Relaxed surfaces of Li2SrAg2Sb2 (R-3m)

Miller indices refer to the conventional cell with roughly a = 4.7 Å, c = 25.4 Å. A slab's termination, or an adsorbate's site, needn't be the most stable one. Unless it was free, the lattice is the bulk crystal's, which may come from another functional.

A (0001) slab (4 Ag, 4 Li, 4 Sb and 2 Sr atoms), relaxed in r2SCAN:
14
Lattice="4.7207 0 0 -2.3603 4.0882 0 0 0 30.7978" pbc="T T F"
Li 0 0 7.801
Ag 0 2.725 8.794
Sb 2.36 1.363 8.954
Sr 0 0 11.196
Sb 0 2.725 13.299
Ag 2.36 1.363 13.788
Li 0 0 14.679
Li 0 2.725 16.119
Ag 2.36 1.363 17.01
Sb 0 0 17.499
Sr 0 2.725 19.602
Sb 2.36 1.363 21.843
Ag 0 0 22.004
Li 0 2.725 22.997

A (10-14) slab (8 Ag, 8 Li, 8 Sb and 4 Sr atoms), relaxed in r2SCAN:
28
Lattice="4.7207 0 0 0 10.0315 0 0 0 28.7691" pbc="T T F"
Li 0 8.24 7.973
Sb 0 0.87 9.029
Ag 2.36 9.596 8.953
Sb 0 5.843 9.178
Sr 2.36 3.479 9.251
Ag 2.36 6.929 10.148
Li 0 8.53 10.783
Li 2.36 0.524 11.377
Ag 0 1.979 11.613
Sb 2.36 3.05 12.645
Sr 0 5.612 12.611
Sb 2.36 8.127 12.693
Ag 0 9.259 13.577
Li 2.36 0.721 14.313
Li 0 2.646 14.456
Ag 2.36 4.14 15.192
Sb 0 0.317 16.124
Sb 0 5.271 16.076
Sr 2.36 7.786 16.158
Ag 2.36 1.388 17.156
Li 0 2.843 17.393
Li 2.36 4.869 17.986
Ag 0 6.469 18.621
Sr 0 9.919 19.518
Sb 2.36 7.555 19.591
Sb 2.36 2.497 19.74
Ag 0 3.803 19.817
Li 2.36 5.158 20.796
